Relaxed crystal structures

CoBe2Si (Fm-3m), relaxed in r2SCAN:
{"group": "Fm-3m", "cell": {"a": 5.255}, "sites": [["Co", "4a", 0, 0, 0], ["Be", "8c", 0.25, 0.25, 0.25], ["Si", "4b", 0.5, 0.5, 0.5]]}

FeBe2Si (Fm-3m), relaxed in r2SCAN:
{"group": "Fm-3m", "cell": {"a": 5.352}, "sites": [["Fe", "4a", 0, 0, 0], ["Be", "8c", 0.25, 0.25, 0.25], ["Si", "4b", 0.5, 0.5, 0.5]]}

CoBe2Si (I-4m2), relaxed in r2SCAN:
{"group": "I-4m2", "cell": {"a": 3.324, "c": 6.705}, "sites": [["Co", "2a", 0, 0, 0], ["Be", "2b", 0, 0, 0.5], ["Be", "2c", 0, 0.5, 0.25], ["Si", "2d", 0, 0.5, 0.75]]}

Co4BeSi8 (Pm-3m), relaxed in r2SCAN:
{"group": "Pm-3m", "cell": {"a": 5.349}, "sites": [["Co", "1a", 0, 0, 0], ["Co", "3c", 0, 0.5, 0.5], ["Be", "1b", 0.5, 0.5, 0.5], ["Si", "8g", 0.243, 0.243, 0.243]]}

LiCo4Si8 (Pm-3m), relaxed in r2SCAN:
{"group": "Pm-3m", "cell": {"a": 5.371}, "sites": [["Co", "1a", 0, 0, 0], ["Co", "3c", 0, 0.5, 0.5], ["Li", "1b", 0.5, 0.5, 0.5], ["Si", "8g", 0.2432, 0.2432, 0.2432]]}

Co6BeSi12 (C2/m), relaxed in r2SCAN:
{"group": "C2/m", "cell": {"a": 6.507, "b": 11.369, "c": 6.507, "beta": 108.86}, "sites": [["Be", "2a", 0, 0, 0], ["Co", "4i", 0.7613, 0, 0.2362], ["Co", "8j", 0.2476, 0.1623, 0.2506], ["Si", "4i", 0.1336, 0, 0.3945], ["Si", "4i", 0.3931, 0, 0.1355], ["Si", "8j", 0.8726, 0.1744, 0.1286], ["Si", "8j", 0.1271, 0.3337, 0.3735]]}

Co4BeSi8 (Cmmm), relaxed in r2SCAN:
{"group": "Cmmm", "cell": {"a": 11.044, "b": 7.452, "c": 3.723}, "sites": [["Be", "2a", 0, 0, 0], ["Co", "4g", 0.2559, 0, 0], ["Co", "4j", 0, 0.2323, 0.5], ["Si", "4h", 0.1418, 0, 0.5], ["Si", "4h", 0.3826, 0, 0.5], ["Si", "8p", 0.1294, 0.2532, 0]]}

Co2CuAl3 (P-3m1), relaxed in r2SCAN:
{"group": "P-3m1", "cell": {"a": 4.085, "c": 4.992}, "sites": [["Cu", "1a", 0, 0, 0], ["Al", "1b", 0, 0, 0.5], ["Co", "2d", "1/3", "2/3", 0.3284], ["Al", "2d", "1/3", "2/3", 0.8216]]}

Co6BeSi12 (Cm), relaxed in r2SCAN:
{"group": "Cm", "cell": {"a": 6.486, "b": 11.592, "c": 6.406, "beta": 105.18}, "sites": [["Be", "2a", 0.1529, 0, 0.4498], ["Si", "2a", 0.0685, 0, 0.0925], ["Co", "2a", 0.7863, 0, 0.2375], ["Co", "2a", 0.2296, 0, 0.8042], ["Co", "4b", 0.2505, 0.1604, 0.2494], ["Co", "4b", 0.7277, 0.1669, 0.7391], ["Si", "2a", 0.8668, 0, 0.615], ["Si", "2a", 0.437, 0, 0.1638], ["Si", "2a", 0.6066, 0, 0.8628], ["Si", "4b", 0.866, 0.1801, 0.1181], ["Si", "4b", 0.0947, 0.1774, 0.8595], ["Si", "4b", 0.1275, 0.3311, 0.3747], ["Si", "4b", 0.8571, 0.3399, 0.6251]]}

Co6BeSi12 (Cm), relaxed in r2SCAN:
{"group": "Cm", "cell": {"a": 6.496, "b": 11.406, "c": 6.51, "beta": 108.56}, "sites": [["Be", "2a", 0.7593, 0, 0.2388], ["Co", "2a", -0.0213, 0, 0.0228], ["Co", "2a", 0.243, 0, 0.7644], ["Co", "4b", 0.2503, 0.1636, 0.2514], ["Co", "4b", 0.7536, 0.1612, 0.7456], ["Si", "2a", 0.1432, 0, 0.3995], ["Si", "2a", 0.8723, 0, 0.6058], ["Si", "2a", 0.3913, 0, 0.1324], ["Si", "2a", 0.6037, 0, 0.8534], ["Si", "4b", 0.8744, 0.1792, 0.1216], ["Si", "4b", 0.1285, 0.1735, 0.868], ["Si", "4b", 0.1294, 0.3344, 0.3736], ["Si", "4b", 0.8748, 0.3326, 0.6281]]}
